Relaxed structures from a DFT study of an O vacancy in a stack of orthorhombic Hf0.5Zr0.5O2 between W(001) electrodes

They can include metastable forms and reference structures, such as a clean host or a free molecule. Learned potentials proposed many of the starting structures, and made any amorphous part.

A periodic cell (Hf30O119W78Zr30), relaxed in HSE06:
257
Lattice="11.3919 0 0 0.3881 11.6729 0 0.2704 -0.4301 26.0584" pbc="T T T"
W 10.187 6.888 0.044
W 10.858 2.355 0.083
W 3.915 3.259 0.095
W 8.273 4.173 0.067
W 9.45 11.401 0.058
W 8.673 1.952 1.434
W 10.532 4.652 1.43
W 2.798 9.994 1.429
W 7.233 10.901 1.435
W 11.249 0.122 1.455
W 4.213 1.053 1.511
W 1.689 2.834 1.46
W 6.12 3.731 1.457
W 3.573 5.487 1.5
W 7.971 6.443 1.458
W 0.972 7.34 1.468
W 5.426 8.251 1.505
W 9.797 9.102 1.45
W 6.465 1.487 3.048
W 2.064 0.583 3.097
W 10.885 2.384 3.09
W 3.896 3.288 3.131
W 8.326 4.183 3.106
W 1.324 5.059 3.065
W 5.771 5.978 3.082
W 10.156 6.874 3.111
W 3.197 7.744 3.054
W 7.602 8.664 3.101
W 0.623 9.554 3.105
W 5.012 10.449 3.054
W 9.446 11.339 3.086
W 7.243 10.914 4.533
W 11.272 0.128 4.592
W 4.272 1.038 4.583
W 8.689 1.943 4.58
W 1.715 2.829 4.589
W 6.112 3.733 4.586
W 10.51 4.638 4.602
W 3.543 5.518 4.623
W 7.947 6.434 4.632
W 0.97 7.305 4.611
W 5.396 8.208 4.636
W 2.822 10.007 4.595
W 9.817 9.09 4.658
W 6.498 1.533 6.179
W 10.907 2.373 6.178
W 8.288 4.177 6.235
W 1.284 5.011 6.215
W 5.743 5.91 6.23
W 3.154 7.734 6.162
W 0.68 9.572 6.217
W 5.02 10.447 6.157
W 9.437 11.328 6.172
W 2.071 0.57 6.274
W 3.894 3.311 6.267
W 10.148 6.842 6.297
W 7.594 8.701 6.269
W 7.199 11.004 7.493
W 4.289 1.045 7.585
W 1.697 2.81 7.649
W 11.114 0.051 7.677
W 8.968 1.926 7.688
W 6.12 3.714 7.689
W 10.357 4.527 7.715
W 0.982 7.297 7.669
W 3.454 5.574 7.793
W 7.849 6.511 7.785
W 5.243 8.064 7.788
W 3.071 9.881 7.758
W 10.153 9.089 7.876
O 9.862 0.939 9.329
O 1.877 6.283 9.281
O 4.453 6.806 9.252
O 7.216 11.08 9.405
Hf 7.545 8.964 9.542
O 4.363 0.95 9.584
O 0.958 2.455 9.626
O 6.063 3.397 9.637
Hf 2.334 0.644 9.744
O 10.93 4.802 9.719
O 9.552 9.577 9.732
O 3.163 10.25 9.715
Hf 5.775 5.421 10.119
Hf 6.299 1.28 10.226
Hf 1.627 4.404 10.173
Hf 9.138 5.88 10.213
Hf 10.307 2.758 10.299
Hf 4.328 8.68 10.421
Hf 10.898 10.984 10.502
Hf 0.735 7.538 10.566
O 6.369 8.733 11.237
O 10.162 7.259 11.279
O 1.075 -0.169 11.374
O 7.854 2.162 11.422
O 2.635 1.854 11.543
O 9.348 4.228 11.543
O 3.216 4.518 11.463
O 2.57 8.086 11.54
O 11.751 9.273 11.52
O 7.46 5.97 11.562
O 4.814 6.757 11.65
O 7.303 11.456 11.706
O 10.38 1.231 11.796
O 0.463 3.469 11.799
O 1.129 5.951 11.868
O 5.731 4.165 12.041
O 5.179 1.407 12.065
O 4.096 10.189 12.05
O 9.683 10.526 12.202
Zr 0.967 1.604 12.646
Zr 4.08 2.983 12.64
Zr 8.468 0.659 12.749
Zr 7.606 3.953 12.67
Zr 3.154 6.249 12.715
Zr 2.124 9.928 12.665
Zr 6.45 7.352 12.848
Zr 5.732 11.103 12.856
Zr 10.145 8.683 12.973
Zr 11.129 4.846 13.13
O 10.625 6.863 13.924
O 1.095 -0.032 13.961
O 2.564 2.162 14.04
O 7.951 2.369 14.032
O 3.501 4.663 14.035
O 8.174 7.729 13.953
O 0.517 9.183 14.025
O 6.027 9.238 13.958
O 9.347 4.537 14.067
O 4.925 6.859 14.135
O 7.091 -0.141 14.172
O 11.445 2.932 14.257
O 6.971 5.338 14.301
O 2.53 7.425 14.352
O 9.819 0.673 14.506
O 5.342 3.014 14.529
O 3.228 9.961 14.521
O 4.639 0.338 14.59
O 0.985 5.284 14.638
O 9.553 9.656 14.711
Hf 8.761 6.13 15.243
Hf 2.73 0.263 15.328
Hf 9.652 2.605 15.314
Hf 5.174 4.967 15.326
Hf 0.75 7.328 15.329
Hf 4.249 8.424 15.342
Hf 7.589 9.702 15.312
Hf 11.226 10.782 15.296
Hf 6.319 1.453 15.368
Hf 1.982 3.657 15.379
O 10.331 6.779 16.436
O 9.372 4.332 16.537
O 5.846 9.085 16.515
O 0.97 -0.229 16.558
O 2.479 1.927 16.577
O 7.906 2.113 16.593
O 3.438 4.423 16.584
O 7.323 11.279 16.619
O 4.893 6.634 16.681
O 11.838 8.978 16.654
O 7.58 6.07 16.938
O 8.274 8.571 16.902
O 10.363 1.665 16.994
O 0.679 3.681 16.979
O 5.907 3.988 17.025
O 3.086 8.389 17.027
O 10.068 10.749 17.004
O 3.792 10.952 17.033
O 5.188 1.406 17.083
O 1.383 6.353 17.067
Zr 11.015 5.24 17.738
Zr 10.079 8.743 17.797
Zr 8.657 0.561 17.873
Zr 0.83 1.664 17.899
Zr 7.745 4.029 17.865
Zr 3.216 6.423 17.947
Zr 6.532 7.59 17.89
Zr 2.061 9.936 17.938
Zr 5.63 11.071 17.866
Zr 4.174 2.946 17.964
O 10.469 7.038 18.935
O 7.063 -0.051 19.122
O 1.363 0.047 19.069
O 2.531 2.451 19.069
O 9.531 4.567 19.093
O 3.697 4.792 19.095
O 6.068 9.428 19.053
O 8.048 2.387 19.2
O 5.1 7.018 19.336
O 0.578 9.244 19.404
O 9.433 9.866 19.366
O 9.868 0.648 19.498
O 7.051 5.089 19.525
O 0.888 5.308 19.46
O 7.905 7.716 19.512
O 4.617 0.418 19.557
O 11.489 2.693 19.552
O 3.408 9.853 19.578
O 5.34 2.966 19.692
O 2.633 7.381 19.666
Hf 0.67 7.244 20.242
Hf 8.844 6.12 20.328
Hf 7.63 9.704 20.27
Hf 1.739 3.736 20.418
Hf 5.206 5.117 20.412
Hf 2.87 0.02 20.526
Hf 6.466 1.386 20.467
Hf 9.687 2.572 20.477
Hf 11.042 10.742 20.637
Hf 4.304 8.445 20.767
O 10.423 6.712 21.431
O 2.508 1.828 21.639
O 3.315 4.435 21.634
O 7.511 11.225 21.601
O 1.417 11.254 21.618
O 9.43 4.358 21.719
O 6.214 8.918 21.714
O 7.937 2.211 21.81
O 10.265 1.035 21.906
O 1.335 6.252 21.899
O 4.813 6.566 21.948
O 10.246 9.563 21.913
O 0.489 3.394 22.028
O 5.818 3.892 22.015
O 7.587 6.223 21.952
O 5.159 1.128 22.07
O 4.102 10.578 22.052
O 2.968 8.227 22.308
Zr 4.161 2.791 22.507
Zr 0.785 1.302 22.77
Zr 7.606 4.311 22.762
Zr 11.167 5.315 22.802
Zr 6.016 10.946 23.003
Zr 3.023 6.292 23.091
Zr 6.388 7.408 23.394
Zr 8.875 1.21 23.564
Zr 2.815 9.761 23.763
O 6.926 0.65 24.017
O 1.511 5.037 23.996
O 8.046 8.389 23.991
Zr 10.15 8.912 24.02
O 0.867 9.187 24.022
O 1.922 0.185 24.064
O 6.624 5.444 24.142
O 10.379 6.619 24.102
O 5.259 9.332 24.112
O 9.762 10.997 24.11
O 10.869 1.846 24.223
O 8.538 3.259 24.217
O 3.824 3.172 24.31
W 6.453 0.727 25.914
W 1.764 5.003 25.909
W 5.186 10.162 25.931
W 2.384 0.028 26.026
W 5.973 5.788 25.977
W 3.629 7.107 25.967
W 7.851 8.21 26.046
W 0.919 9.139 26.053

A periodic cell (Hf30O119W78Zr30), relaxed in HSE06:
257
Lattice="11.3919 0 0 0.3881 11.6729 0 0.2704 -0.4301 26.0584" pbc="T T T"
W 10.195 6.9 0.037
W 10.864 2.372 0.08
W 3.931 3.269 0.09
W 8.278 4.185 0.064
W 9.459 11.413 0.056
W 8.68 1.968 1.433
W 10.539 4.666 1.428
W 7.978 6.457 1.448
W 9.805 9.116 1.444
W 2.804 10.008 1.422
W 7.241 10.918 1.43
W 11.255 0.137 1.451
W 4.22 1.063 1.507
W 1.696 2.846 1.456
W 6.126 3.744 1.458
W 3.581 5.499 1.498
W 0.981 7.354 1.459
W 5.435 8.267 1.494
W 6.472 1.502 3.05
W 3.203 7.757 3.043
W 2.072 0.597 3.092
W 10.892 2.399 3.087
W 3.904 3.301 3.127
W 8.334 4.198 3.103
W 1.333 5.072 3.058
W 5.78 5.996 3.075
W 10.168 6.888 3.103
W 7.612 8.681 3.091
W 0.633 9.57 3.097
W 5.021 10.462 3.052
W 9.453 11.357 3.083
W 7.25 10.93 4.529
W 11.277 0.143 4.587
W 4.279 1.052 4.579
W 8.693 1.964 4.584
W 1.719 2.845 4.584
W 6.119 3.754 4.588
W 10.513 4.651 4.602
W 3.552 5.532 4.621
W 7.959 6.453 4.612
W 0.986 7.316 4.598
W 5.404 8.224 4.622
W 9.828 9.109 4.646
W 2.83 10.021 4.585
W 3.168 7.766 6.14
W 6.506 1.554 6.192
W 10.915 2.389 6.172
W 8.28 4.208 6.237
W 1.294 5.024 6.204
W 5.757 5.94 6.212
W 7.607 8.722 6.246
W 0.685 9.587 6.208
W 5.033 10.455 6.164
W 9.442 11.347 6.166
W 2.072 0.575 6.266
W 3.901 3.311 6.257
W 10.17 6.866 6.288
W 7.217 11.022 7.498
W 4.283 1.033 7.579
W 1.694 2.805 7.641
W 11.103 0.063 7.674
W 8.981 1.963 7.695
W 6.068 3.754 7.699
W 10.35 4.532 7.722
W 7.935 6.598 7.72
W 1.034 7.328 7.655
W 3.052 9.893 7.746
W 3.466 5.551 7.819
W 5.223 8.029 7.789
W 10.162 9.108 7.874
O 9.873 0.95 9.33
O 1.875 6.299 9.263
O 4.435 6.87 9.258
O 7.225 11.071 9.411
Hf 7.559 8.949 9.523
O 4.369 0.925 9.59
O 0.973 2.464 9.622
Hf 2.345 0.656 9.736
O 5.981 3.338 9.65
O 10.935 4.831 9.721
O 9.56 9.579 9.734
O 3.165 10.264 9.711
Hf 1.646 4.413 10.127
Hf 6.301 1.249 10.231
Hf 5.182 5.144 10.235
Hf 9.108 5.888 10.249
Hf 10.334 2.771 10.29
Hf 4.32 8.711 10.416
Hf 10.899 10.992 10.499
Hf 0.76 7.541 10.556
O 6.353 8.736 11.229
O 3.376 4.536 11.319
O 10.206 7.229 11.269
O 1.073 -0.158 11.37
O 7.83 2.164 11.434
O 2.639 1.873 11.549
O 2.571 8.104 11.549
O 11.752 9.274 11.518
O 9.384 4.202 11.554
O 7.552 5.977 11.698
O 4.782 6.753 11.677
O 7.31 11.44 11.714
O 10.38 1.25 11.798
O 0.513 3.485 11.797
O 1.2 5.929 11.864
O 5.175 1.377 12.088
O 5.716 4.113 12.114
O 4.091 10.201 12.054
O 9.693 10.534 12.202
Zr 0.961 1.606 12.647
Zr 4.082 2.924 12.683
Zr 7.631 3.967 12.674
Zr 2.125 9.942 12.666
Zr 8.465 0.665 12.752
Zr 3.137 6.28 12.769
Zr 6.465 7.349 12.812
Zr 5.741 11.079 12.868
Zr 10.17 8.689 12.959
Zr 11.132 4.846 13.117
O 10.62 6.866 13.908
O 1.094 -0.036 13.961
O 7.941 2.366 14.043
O 3.473 4.644 13.996
O 8.124 7.722 14.029
O 0.529 9.175 14.023
O 6.015 9.237 13.968
O 2.555 2.14 14.053
O 9.361 4.531 14.072
O 4.946 6.842 14.141
O 7.101 -0.157 14.178
O 11.444 2.93 14.249
O 6.98 5.257 14.369
O 2.54 7.421 14.373
O 9.821 0.672 14.504
O 3.229 9.95 14.526
O 4.642 0.317 14.601
O 5.287 2.978 14.577
O 0.983 5.287 14.634
O 9.564 9.642 14.697
Hf 2.732 0.249 15.336
Hf 9.646 2.604 15.317
Hf 5.165 4.949 15.326
Hf 8.743 6.113 15.257
Hf 0.732 7.324 15.335
Hf 4.274 8.418 15.346
Hf 7.598 9.678 15.31
Hf 11.226 10.78 15.295
Hf 6.323 1.432 15.379
Hf 1.966 3.647 15.38
O 10.332 6.767 16.428
O 9.367 4.32 16.548
O 5.854 9.079 16.527
O 0.973 -0.241 16.56
O 2.476 1.921 16.582
O 7.905 2.106 16.6
O 3.426 4.422 16.573
O 7.324 11.271 16.622
O 4.897 6.627 16.68
O 11.837 8.971 16.655
O 8.28 8.574 16.919
O 10.366 1.657 16.991
O 0.672 3.676 16.977
O 5.898 3.995 17.04
O 7.594 6.069 16.976
O 3.097 8.388 17.03
O 10.066 10.745 16.995
O 3.795 10.949 17.044
O 5.193 1.399 17.099
O 1.381 6.352 17.067
Zr 11.011 5.235 17.741
Zr 10.083 8.745 17.806
Zr 8.657 0.554 17.875
Zr 0.827 1.655 17.904
Zr 7.738 4.026 17.876
Zr 3.217 6.422 17.94
Zr 6.539 7.588 17.902
Zr 2.067 9.927 17.942
Zr 5.637 11.065 17.875
Zr 4.17 2.942 17.958
O 10.467 7.032 18.932
O 7.065 -0.055 19.127
O 1.354 0.039 19.074
O 2.536 2.435 19.073
O 9.534 4.558 19.101
O 3.685 4.786 19.092
O 6.064 9.423 19.072
O 8.046 2.383 19.203
O 5.103 7.008 19.336
O 0.574 9.239 19.403
O 9.435 9.877 19.363
O 9.875 0.652 19.495
O 7.056 5.081 19.547
O 0.888 5.304 19.459
O 7.909 7.72 19.525
O 4.624 0.411 19.571
O 11.495 2.693 19.552
O 3.408 9.854 19.587
O 5.336 2.965 19.691
O 2.637 7.381 19.659
Hf 0.676 7.241 20.235
Hf 8.849 6.121 20.333
Hf 7.638 9.709 20.281
Hf 1.749 3.735 20.413
Hf 5.198 5.109 20.411
Hf 2.871 0.024 20.527
Hf 6.465 1.388 20.47
Hf 9.687 2.581 20.474
Hf 11.049 10.751 20.636
Hf 4.32 8.444 20.761
O 10.431 6.718 21.429
O 2.515 1.832 21.642
O 3.321 4.438 21.63
O 7.515 11.231 21.605
O 1.419 11.258 21.624
O 9.438 4.362 21.722
O 6.217 8.924 21.721
O 7.942 2.219 21.809
O 10.271 1.044 21.903
O 1.344 6.264 21.897
O 4.823 6.566 21.946
O 10.233 9.578 21.907
O 0.501 3.403 22.027
O 5.82 3.896 22.016
O 7.605 6.234 21.964
O 5.169 1.141 22.08
O 4.107 10.598 22.062
O 2.985 8.237 22.306
Zr 4.164 2.797 22.515
Zr 0.788 1.311 22.77
Zr 7.609 4.317 22.76
Zr 11.177 5.323 22.8
Zr 6.02 10.956 23.008
Zr 3.031 6.301 23.089
Zr 6.397 7.414 23.395
Zr 8.881 1.221 23.56
Zr 2.826 9.77 23.76
O 6.934 0.661 24.018
O 1.518 5.051 23.992
O 8.053 8.405 23.988
Zr 10.155 8.926 24.015
O 0.875 9.197 24.017
O 1.925 0.196 24.064
O 6.625 5.447 24.14
O 10.386 6.63 24.098
O 5.261 9.343 24.116
O 9.773 11.011 24.107
O 10.873 1.863 24.22
O 8.539 3.268 24.217
O 3.819 3.201 24.313
W 6.458 0.748 25.911
W 1.774 5.016 25.905
W 5.193 10.177 25.932
W 2.382 0.045 26.024
W 5.979 5.797 25.975
W 3.635 7.117 25.962
W 7.864 8.229 26.041
W 0.925 9.153 26.047

A periodic cell (Hf30O119W78Zr30), relaxed in HSE06:
257
Lattice="11.3919 0 0 0.3881 11.6729 0 0.2704 -0.4301 26.0584" pbc="T T T"
W 10.226 6.945 0.037
W 0.627 9.616 -0.001
W 10.862 2.391 0.09
W 3.92 3.298 0.117
W 8.252 4.193 0.065
W 9.475 11.439 0.06
W 8.68 1.991 1.436
W 10.544 4.693 1.437
W 2.801 10.035 1.425
W 7.243 10.935 1.438
W 11.264 0.178 1.465
W 4.232 1.092 1.522
W 1.699 2.88 1.477
W 6.127 3.766 1.469
W 3.591 5.534 1.512
W 7.987 6.477 1.467
W 0.999 7.387 1.472
W 5.426 8.287 1.528
W 9.807 9.145 1.451
W 2.076 0.618 3.111
W 6.474 1.527 3.072
W 10.893 2.437 3.103
W 3.9 3.326 3.147
W 8.335 4.228 3.122
W 1.331 5.106 3.072
W 5.782 6.021 3.089
W 10.176 6.92 3.108
W 3.204 7.791 3.077
W 7.613 8.702 3.102
W 0.638 9.597 3.112
W 5.021 10.484 3.075
W 9.458 11.387 3.095
W 7.25 10.959 4.536
W 11.284 0.18 4.601
W 4.281 1.072 4.604
W 8.697 1.993 4.591
W 1.718 2.876 4.601
W 6.124 3.776 4.597
W 10.51 4.688 4.615
W 3.544 5.559 4.638
W 7.974 6.482 4.646
W 0.994 7.353 4.622
W 9.84 9.15 4.647
W 2.84 10.049 4.597
W 5.409 8.247 4.655
W 6.511 1.575 6.22
W 10.902 2.441 6.194
W 1.285 5.045 6.216
W 5.755 5.958 6.192
W 3.175 7.802 6.21
W 7.64 8.79 6.24
W 0.687 9.627 6.231
W 5.032 10.452 6.206
W 9.457 11.387 6.18
W 2.082 0.606 6.284
W 3.904 3.347 6.278
W 8.276 4.236 6.279
W 10.164 6.893 6.294
W 7.242 11.041 7.5
W 4.321 1.079 7.588
W 11.116 0.144 7.684
W 8.961 1.99 7.692
W 1.688 2.861 7.666
W 6.042 3.808 7.734
W 1.014 7.331 7.679
W 2.949 9.975 7.716
W 10.349 4.667 7.755
W 3.446 5.593 7.828
W 7.899 6.805 7.808
W 5.404 7.858 7.836
W 10.18 9.111 7.905
O 9.894 1.013 9.339
O 1.911 6.201 9.26
O 4.417 6.868 9.295
O 7.23 11.14 9.404
O 4.382 0.993 9.585
O 0.88 2.476 9.641
Hf 2.342 0.731 9.738
O 6.061 3.4 9.714
O 3.193 10.342 9.678
O 10.935 4.826 9.759
Hf 7.727 9.135 9.827
O 9.693 9.638 9.796
Hf 1.697 4.332 10.246
Hf 6.319 1.33 10.253
Hf 10.263 2.847 10.337
Hf 9.039 6.036 10.279
Hf 5.437 5.26 10.353
Hf 4.285 8.79 10.399
Hf 0.922 7.521 10.549
Hf 11.007 11.105 10.527
O 6.168 9.11 11.228
O 3.533 4.644 11.256
O 1.117 -0.088 11.379
O 7.914 2.218 11.424
O 10.497 6.963 11.418
O 2.587 2.107 11.465
O 7.327 5.862 11.506
O 11.789 9.277 11.453
O 9.344 4.357 11.577
O 2.645 8.129 11.566
O 6.991 -0.175 11.68
O 4.905 6.926 11.678
O 10.402 1.308 11.823
O 0.421 3.547 11.91
O 1.379 5.917 11.858
O 5.171 1.376 12.058
O 4 10.317 12.074
O 5.728 4.112 12.226
O 9.82 10.63 12.203
Zr 0.949 1.664 12.695
Zr 4.086 2.94 12.674
Zr 7.649 3.944 12.746
Zr 6.614 7.584 12.672
Zr 10.1 8.699 12.743
Zr 2.099 9.959 12.718
Zr 8.486 0.67 12.776
Zr 3.296 6.293 12.775
Zr 5.76 11.047 12.799
Zr 10.997 5.21 12.851
O 1.085 -0.063 13.947
O 5.986 9.253 13.916
O 2.598 2.107 14.014
O 7.95 2.322 14.048
O 3.421 4.612 13.971
O 10.43 6.959 13.954
O 0.544 9.122 14.007
O 7.084 -0.196 14.145
O 9.468 4.474 14.06
O 5.002 6.754 14.121
O 2.543 7.328 14.4
O 7.793 7.563 14.383
O 11.543 2.632 14.466
O 7.054 4.98 14.528
O 0.8 5.247 14.54
O 4.629 0.248 14.575
O 9.767 0.598 14.552
O 5.237 2.909 14.605
O 9.504 9.549 14.586
O 3.205 9.887 14.569
Hf 2.73 0.215 15.32
Hf 9.684 2.564 15.322
Hf 1.865 3.638 15.308
Hf 5.153 4.894 15.303
Hf 8.733 6.009 15.309
Hf 0.672 7.285 15.296
Hf 4.272 8.323 15.324
Hf 7.591 9.603 15.285
Hf 11.191 10.685 15.261
Hf 6.305 1.366 15.364
O 3.384 4.397 16.542
O 10.315 6.721 16.464
O 5.818 9.053 16.511
O 1.325 11.389 16.537
O 2.459 1.899 16.553
O 7.867 2.07 16.599
O 9.362 4.251 16.575
O 11.813 8.921 16.636
O 7.301 11.233 16.597
O 4.894 6.577 16.655
O 0.687 3.646 17.024
O 1.355 6.304 17.041
O 3.107 8.332 17.044
O 8.24 8.59 17
O 10.03 10.676 16.977
O 5.168 1.34 17.101
O 10.322 1.626 17.052
O 5.84 3.973 17.097
O 7.618 6.005 17.088
O 3.748 10.946 17.083
Zr 8.626 0.512 17.839
Zr 10.997 5.184 17.757
Zr 10.068 8.694 17.824
Zr 5.622 11.008 17.849
Zr 0.811 1.591 17.866
Zr 4.109 2.893 17.888
Zr 7.702 3.965 17.878
Zr 3.194 6.342 17.89
Zr 6.526 7.546 17.863
Zr 2.046 9.874 17.906
O 10.421 6.97 18.952
O 7.043 -0.154 19.094
O 1.219 -0.045 19.089
O 2.554 2.24 19.091
O 9.524 4.465 19.123
O 3.562 4.678 19.091
O 5.954 9.337 19.088
O 7.989 2.312 19.189
O 5.081 6.878 19.273
O 0.559 9.168 19.361
O 9.439 9.778 19.433
O 9.793 0.595 19.519
O 0.855 5.257 19.509
O 7.84 7.665 19.55
O 4.649 0.316 19.606
O 11.507 2.606 19.576
O 7.064 4.97 19.64
O 2.636 7.308 19.647
O 3.344 9.829 19.622
O 5.27 2.908 19.692
Hf 0.664 7.208 20.23
Hf 7.585 9.67 20.244
Hf 8.834 6.075 20.317
Hf 6.437 1.337 20.431
Hf 9.65 2.55 20.436
Hf 1.773 3.65 20.366
Hf 5.15 5.013 20.371
Hf 2.827 0.037 20.476
Hf 4.344 8.354 20.632
Hf 11.101 10.731 20.588
O 10.42 6.667 21.423
O 2.521 1.826 21.648
O 3.288 4.437 21.641
O 7.504 11.188 21.587
O 9.446 4.32 21.74
O 6.177 8.912 21.709
O 1.436 11.261 21.651
O 7.935 2.199 21.796
O 10.283 1.053 21.908
O 4.839 6.522 21.893
O 10.411 9.55 21.946
O 0.557 3.428 22.042
O 5.795 3.901 22.021
O 7.66 6.243 22.008
O 1.327 6.404 21.975
O 5.231 1.184 22.1
O 4.086 10.762 22.134
O 3.097 8.277 22.289
Zr 4.158 2.789 22.522
Zr 7.6 4.301 22.734
Zr 0.783 1.333 22.768
Zr 11.189 5.318 22.791
Zr 3.055 6.315 23.037
Zr 6.012 10.975 22.993
Zr 6.425 7.413 23.346
Zr 8.884 1.229 23.54
Zr 2.88 9.832 23.697
O 6.949 0.646 24.03
O 1.541 5.068 24.005
O 8.067 8.411 24
Zr 10.213 8.931 23.976
O 0.938 9.213 24.044
O 1.909 0.23 24.104
O 6.593 5.44 24.129
O 10.397 6.641 24.106
O 5.265 9.374 24.126
O 9.752 11 24.115
O 10.862 1.88 24.226
O 8.487 3.26 24.224
O 3.845 3.187 24.331
W 6.486 0.751 25.926
W 1.77 5.039 25.908
W 5.203 10.188 25.945
W 2.417 0.09 26.042
W 6.002 5.826 25.956
W 3.662 7.129 25.985
W 7.816 8.2 26.039
